Relaxed point defects in MoWO6 (P3)

Each is one defect in a periodic cell, named by the atoms that it adds and removes. Nearby atoms may have rearranged, and its site needn't be the most stable one. Unless it was free, the lattice is the bulk crystal's, which may come from another functional.

One O vacancy (Mo9O53W9), relaxed in r2SCAN:
71
Lattice="7.3691 0 -7.6274 -3.6845 6.3818 -7.6274 0 0 22.8823" pbc="T T T"
W 0.224 6.315 -11.214
O 5.39 3.34 -9.483
O 0.136 6.059 -9.466
Mo 5.637 2.951 -7.434
O 3.66 3.681 -7.389
Mo -0.357 6.354 -7.408
Mo 1.936 3.372 -7.301
O 1.248 4.984 -7.274
O 1.79 2.888 -5.593
O 5.562 3.034 -5.649
O 1.323 4.975 -3.995
O -1.355 5.052 -3.897
O 3.653 3.597 -3.759
O 5.03 1.334 -3.648
O -0.077 2.735 -3.64
W 1.768 2.981 -3.625
W -1.93 3.361 -3.632
W 0.212 6.333 -3.595
O 2.365 1.296 -3.477
O 1.834 3.452 -1.866
O 0.077 6.111 -1.845
O 2.341 1.336 -0.243
O 5.046 1.267 -0.046
O 0.025 2.722 -0.031
Mo 1.895 3.452 0.022
O 3.761 3.59 0.093
O -1.397 5.005 0.134
Mo 5.524 2.923 0.197
O 1.319 5.048 0.31
O 1.895 2.89 1.897
O 3.519 0.225 1.953
O 5.537 3.028 2.009
O 1.297 5.005 3.564
W 1.774 2.986 3.674
O -1.363 5.053 3.741
O 3.648 3.673 3.765
O -0.016 2.715 3.862
O 5.029 1.35 3.964
W -1.904 3.355 4.006
W 0.183 6.354 4.003
O 2.369 1.345 4.085
O 1.821 3.543 5.645
O -1.768 3.276 5.798
O 5.424 3.308 5.772
O 0.049 6.162 5.752
O 2.2 1.346 7.394
Mo 1.79 3.509 7.386
O 4.949 1.288 7.534
Mo 3.299 0.068 7.823
Mo 5.592 2.909 7.808
O -1.366 5.032 7.807
O 0.13 2.785 7.853
O 1.328 5.147 7.863
O 3.476 3.494 7.951
O 3.496 0.269 9.562
O 5.56 3.031 9.571
O 1.362 4.954 11.204
O 3.592 3.627 11.308
O -1.318 5.052 11.369
O 0.03 2.763 11.52
O 2.341 1.379 11.645
O 5.003 1.372 11.555
W -1.942 3.367 11.594
W 1.794 3.086 11.817
O 1.861 3.428 13.511
O 2.281 1.382 15.1
O 4.982 1.352 15.158
O -0.045 2.68 15.235
O -1.482 5.003 15.396
Mo 3.369 0.033 15.499
O 3.566 0.263 17.235
